Relaxed structures: P63/mmc Ti3Al(0001) on P6/mmm LaGa2(0001)

4 cells of Ti3Al(0001) on 7 of LaGa2(0001), with [2-1-10] along [5-4-10]; the film is strained by −1.3% and −1.3% in the plane and +0.7% along its normal. The learned potential PET-MAD placed the film on the substrate, for up to three pairs of terminations. DFT then relaxed up to 6 Å on each side of the interface, with the rest of the substrate held and the rest of the film rigid, and the same atoms of each slab alone.

The interface (20 Al, 42 Ga, 21 La and 60 Ti atoms), relaxed in r2SCAN+rVV10:
143
Lattice="-2.1416 11.1279 0 -8.5663 -7.4186 0 0 0 35.84" pbc="T T F"
La -8.565 -7.418 6.724
La -6.424 -3.709 6.724
La -8.565 0.001 6.724
La -4.282 0.001 6.724
La -6.424 3.71 6.724
La -2.141 3.71 6.724
La -4.282 7.419 6.724
Ga -8.564 -2.476 8.632
Ga -4.281 -2.476 8.632
Ga -6.422 1.233 8.632
Ga -2.139 1.233 8.632
Ga -8.564 4.942 8.632
Ga -4.281 4.942 8.632
Ga -2.139 8.652 8.632
Ga -8.563 -4.95 8.659
Ga -6.421 -1.241 8.659
Ga -2.138 -1.241 8.659
Ga -8.563 2.468 8.659
Ga -4.28 2.468 8.659
Ga -6.422 6.178 8.659
Ga -2.138 6.178 8.659
La -6.417 -3.71 10.972
La -8.558 0 10.972
La -4.275 0 10.972
La -10.7 3.709 10.972
La -6.417 3.709 10.972
La -2.134 3.709 10.972
La -4.275 7.418 10.972
Ga -8.566 -4.946 13.118
Ga -8.566 -2.473 13.118
Ga -4.283 -2.473 13.118
Ga -6.425 -1.236 13.118
Ga -2.142 -1.236 13.118
Ga -6.425 1.236 13.118
Ga -2.142 1.236 13.118
Ga -8.566 2.473 13.118
Ga -4.283 2.473 13.118
Ga -8.566 4.946 13.118
Ga -4.283 4.946 13.118
Ga -6.425 6.182 13.118
Ga -2.142 6.182 13.118
Ga -2.142 8.655 13.118
La -6.378 -3.791 15.381
La -8.475 -0.007 15.391
La -4.38 0 15.377
La -2.141 3.71 15.419
La -6.454 3.789 15.39
La -4.233 7.502 15.376
La -2.189 11.059 15.381
Ga -4.285 -2.475 17.446
Ga -8.561 2.482 17.425
Ga -8.329 -2.925 17.533
Ga -2.644 1.25 17.518
Ga -4.005 5.39 17.542
Ga -8.845 -5.384 17.597
Ga -6.44 -1.259 17.565
Ga -2.156 -1.215 17.565
Ga -6.406 1.263 17.582
Ga -4.507 2.943 17.596
Ga -8.59 4.948 17.575
Ga -6.391 6.184 17.565
Ga -1.619 6.167 17.594
Ga -2.128 8.644 17.574
Ti -5.848 -2.806 19.74
Ti -3.786 -0.943 19.74
Ti -9.08 0.914 19.734
Ti -6.959 2.81 19.744
Ti -9.652 3.705 19.738
Ti -5.341 7.47 19.733
Al -2.14 3.721 19.75
Ti -7.964 -4.637 19.892
Ti -8.584 -1.766 19.873
Al -6.413 -0.002 19.908
Ti -1.532 0.912 19.869
Ti -4.317 1.811 19.902
Ti -4.877 4.574 19.872
Al -7.489 5.58 19.907
Ti -2.698 6.563 19.892
Al -3.22 9.279 19.908
Al -8.541 -6.184 22.138
Ti -6.392 -4.313 22.123
Ti -9.138 -3.395 22.083
Al -4.279 -2.465 22.089
Ti -6.936 -1.537 22.122
Al -9.636 -0.584 22.137
Ti -2.147 -0.625 22.116
Ti -4.821 0.286 22.121
Ti -7.478 1.227 22.087
Ti -10.191 2.163 22.088
Ti -2.653 2.215 22.088
Al -5.372 3.084 22.141
Ti -8.022 4.054 22.095
Ti -3.185 4.92 22.083
Ti -5.894 5.9 22.117
Ti -3.768 7.761 22.124
Ti -8.035 -4.657 24.442
Ti -5.851 -2.762 24.443
Ti -8.585 -1.818 24.442
Ti -3.752 -0.947 24.442
Al -6.42 0.011 24.442
Ti -9.106 0.907 24.442
Ti -1.568 0.947 24.443
Ti -4.301 1.891 24.442
Ti -6.922 2.802 24.443
Ti -9.655 3.746 24.442
Al -2.137 3.721 24.442
Ti -4.823 4.617 24.442
Al -7.491 5.575 24.442
Ti -2.639 6.511 24.443
Ti -5.372 7.455 24.442
Al -3.208 9.285 24.442
Al -8.56 -6.17 26.743
Al -4.277 -2.46 26.743
Al -9.631 -0.606 26.743
Al -5.348 3.104 26.743
Ti -6.401 -4.331 26.794
Ti -9.118 -3.393 26.796
Ti -6.945 -1.511 26.795
Ti -2.118 -0.622 26.794
Ti -4.835 0.316 26.796
Ti -7.472 1.233 26.794
Ti -10.189 2.171 26.796
Ti -2.662 2.198 26.795
Ti -8.016 4.053 26.795
Ti -3.189 4.942 26.794
Ti -5.905 5.88 26.796
Ti -3.733 7.762 26.795
Ti -8.062 -4.716 29.043
Ti -5.801 -2.757 29.039
Ti -8.627 -1.775 29.045
Ti -3.779 -1.006 29.043
Ti -9.133 0.848 29.043
Ti -1.517 0.953 29.039
Ti -4.344 1.934 29.045
Ti -6.871 2.807 29.039
Ti -9.698 3.789 29.045
Ti -4.85 4.557 29.043
Ti -2.588 6.516 29.039
Ti -5.415 7.498 29.045
Al -6.425 0.009 29.143
Al -2.142 3.718 29.143
Al -7.496 5.573 29.143
Al -3.213 9.282 29.143

The strained slab of P63/mmc Ti3Al(0001) alone (20 Al and 60 Ti atoms), relaxed in r2SCAN+rVV10:
80
Lattice="-2.1416 11.1279 0 -8.5663 -7.4186 0 0 0 23.04" pbc="T T F"
Al -6.419 0.012 6.827
Al -2.137 3.722 6.827
Al -7.491 5.576 6.827
Al -3.207 9.285 6.827
Ti -8.042 -4.67 6.923
Ti -5.841 -2.762 6.937
Ti -8.589 -1.81 6.936
Ti -3.757 -0.962 6.923
Ti -9.111 0.894 6.924
Ti -1.56 0.947 6.939
Ti -4.307 1.901 6.935
Ti -6.913 2.802 6.938
Ti -9.662 3.755 6.935
Ti -4.83 4.604 6.924
Ti -2.628 6.511 6.937
Ti -5.378 7.463 6.936
Al -8.56 -6.168 9.207
Ti -6.399 -4.335 9.165
Ti -9.124 -3.391 9.165
Al -4.277 -2.459 9.207
Ti -6.944 -1.505 9.167
Al -9.63 -0.604 9.207
Ti -2.115 -0.626 9.165
Ti -4.84 0.318 9.165
Ti -7.469 1.229 9.165
Ti -10.194 2.173 9.165
Ti -2.662 2.204 9.167
Al -5.348 3.105 9.207
Ti -8.016 4.058 9.167
Ti -3.186 4.939 9.165
Ti -5.912 5.882 9.165
Ti -3.732 7.767 9.167
Ti -8.034 -4.656 11.52
Ti -5.85 -2.762 11.52
Ti -8.584 -1.817 11.52
Ti -3.751 -0.947 11.52
Al -6.419 0.012 11.519
Ti -9.105 0.908 11.52
Ti -1.567 0.948 11.52
Ti -4.301 1.892 11.52
Ti -6.921 2.802 11.52
Ti -9.655 3.747 11.52
Al -2.136 3.721 11.519
Ti -4.822 4.617 11.52
Al -7.49 5.576 11.519
Ti -2.638 6.512 11.52
Ti -5.372 7.456 11.52
Al -3.207 9.285 11.519
Al -8.56 -6.169 13.82
Al -4.277 -2.46 13.82
Al -9.631 -0.605 13.82
Al -5.347 3.104 13.82
Ti -6.401 -4.331 13.871
Ti -9.117 -3.393 13.873
Ti -6.945 -1.511 13.872
Ti -2.117 -0.621 13.871
Ti -4.834 0.316 13.873
Ti -7.471 1.233 13.871
Ti -10.188 2.171 13.873
Ti -2.661 2.199 13.872
Ti -8.015 4.053 13.872
Ti -3.188 4.943 13.871
Ti -5.905 5.88 13.873
Ti -3.732 7.762 13.872
Ti -8.062 -4.715 16.12
Ti -5.8 -2.756 16.116
Ti -8.626 -1.775 16.122
Ti -3.779 -1.006 16.12
Ti -9.133 0.849 16.12
Ti -1.517 0.953 16.116
Ti -4.343 1.935 16.122
Ti -6.87 2.808 16.116
Ti -9.697 3.789 16.122
Ti -4.849 4.558 16.12
Ti -2.587 6.517 16.116
Ti -5.414 7.499 16.122
Al -6.424 0.009 16.22
Al -2.141 3.718 16.22
Al -7.495 5.573 16.22
Al -3.212 9.282 16.22

The interface (20 Al, 42 Ga, 21 La and 60 Ti atoms), relaxed in r2SCAN+rVV10:
143
Lattice="-2.1416 11.1279 0 -8.5663 -7.4186 0 0 0 35.84" pbc="T T F"
Ga -8.564 -4.955 6.594
Ga -8.564 -2.482 6.595
Ga -4.281 -2.482 6.595
Ga -6.423 -1.245 6.594
Ga -2.139 -1.245 6.594
Ga -6.423 1.227 6.595
Ga -2.139 1.227 6.595
Ga -8.564 2.464 6.594
Ga -4.281 2.464 6.594
Ga -8.564 4.937 6.595
Ga -4.281 4.937 6.595
Ga -6.423 6.173 6.594
Ga -2.139 6.173 6.594
Ga -2.139 8.646 6.595
La -6.418 -3.71 8.491
La -8.56 -0.001 8.491
La -4.277 -0.001 8.491
La -10.701 3.708 8.491
La -6.418 3.708 8.491
La -2.135 3.708 8.491
La -4.277 7.418 8.491
Ga -8.566 -4.946 10.66
Ga -8.566 -2.473 10.66
Ga -4.283 -2.473 10.66
Ga -6.425 -1.236 10.66
Ga -2.142 -1.236 10.66
Ga -6.425 1.236 10.66
Ga -2.142 1.236 10.66
Ga -8.566 2.473 10.66
Ga -4.283 2.473 10.66
Ga -8.566 4.946 10.66
Ga -4.283 4.946 10.66
Ga -6.425 6.182 10.66
Ga -2.142 6.182 10.66
Ga -2.142 8.655 10.66
La -6.417 -3.709 12.882
La -8.566 0.002 12.884
La -4.283 -0.004 12.882
La -6.428 3.714 12.881
La -2.14 3.712 12.879
La -4.286 7.416 12.885
La -2.141 11.127 12.882
Ga -8.558 -4.943 15.026
Ga -2.136 -1.242 15.024
Ga -4.284 2.473 15.029
Ga -6.414 -1.234 15.07
Ga -8.568 2.476 15.08
Ga -6.422 6.182 15.093
Ga -2.139 6.175 15.078
Ga -8.56 -2.478 15.215
Ga -4.281 -2.469 15.183
Ga -6.421 1.242 15.203
Ga -2.141 1.236 15.192
Ga -8.57 4.945 15.186
Ga -4.28 4.941 15.181
Ga -2.15 8.656 15.211
La -6.42 -3.724 17.344
La -8.566 -0.002 17.288
La -4.232 -0.02 17.322
La -0.009 0.05 17.317
La -6.414 3.717 17.338
La -2.181 3.674 17.311
La -4.298 7.42 17.345
Al -7.489 -5.572 20.03
Al -3.228 -1.854 20.029
Al -4.283 3.723 20.027
Ti -8.013 -2.767 20.203
Ti -5.972 -0.973 20.166
Ti -6.449 1.868 20.203
Ti -9.029 2.746 20.181
Ti -2.146 5.656 20.175
Ti -2.682 8.325 20.193
Ti -5.369 -3.669 20.259
Al -8.571 0.005 20.299
Ti -1.145 0.001 20.258
Ti -3.718 0.998 20.256
Ti -1.568 2.725 20.254
Ti -6.987 4.606 20.255
Ti -4.785 6.489 20.258
Ti -8.53 -4.35 22.445
Ti -4.271 -0.652 22.432
Ti -4.816 2.216 22.446
Ti -2.72 4.031 22.436
Ti -10.148 4.057 22.438
Ti -5.336 4.922 22.446
Ti -8.065 5.871 22.448
Ti -5.878 7.766 22.448
Ti -3.794 9.569 22.442
Al -6.434 -2.46 22.489
Ti -9.112 -1.535 22.497
Ti -6.964 0.306 22.493
Ti -9.633 1.244 22.494
Al -2.145 1.242 22.512
Al -7.501 3.086 22.49
Al -3.205 6.808 22.488
Al -7.498 -5.559 24.803
Ti -5.38 -3.679 24.804
Ti -8 -2.769 24.804
Al -3.215 -1.849 24.803
Ti -5.901 -0.954 24.804
Al -8.569 0.005 24.803
Ti -1.097 0.031 24.804
Ti -3.717 0.941 24.804
Ti -6.45 1.885 24.804
Ti -9.071 2.795 24.804
Ti -1.618 2.756 24.804
Al -4.286 3.715 24.803
Ti -6.972 4.61 24.804
Ti -2.167 5.595 24.804
Ti -4.788 6.505 24.804
Ti -2.689 8.32 24.804
Al -6.426 -2.467 27.105
Al -2.143 1.243 27.105
Al -7.497 3.097 27.105
Al -3.214 6.807 27.105
Ti -8.55 -4.338 27.156
Ti -9.095 -1.518 27.157
Ti -4.267 -0.628 27.156
Ti -6.984 0.31 27.158
Ti -9.621 1.226 27.156
Ti -4.811 2.192 27.157
Ti -10.165 4.046 27.157
Ti -2.701 4.019 27.158
Ti -5.338 4.936 27.156
Ti -8.055 5.874 27.158
Ti -5.882 7.756 27.157
Ti -3.771 9.583 27.158
Ti -5.422 -3.636 29.407
Ti -7.95 -2.763 29.401
Ti -5.928 -1.013 29.405
Ti -1.139 0.073 29.407
Ti -3.666 0.946 29.401
Ti -6.493 1.928 29.407
Ti -1.645 2.697 29.405
Ti -9.02 2.801 29.401
Ti -6.999 4.551 29.405
Ti -2.21 5.637 29.407
Ti -4.737 6.51 29.401
Ti -2.716 8.261 29.405
Al -7.504 -5.562 29.505
Al -3.22 -1.852 29.505
Al -8.574 0.002 29.505
Al -4.291 3.712 29.505
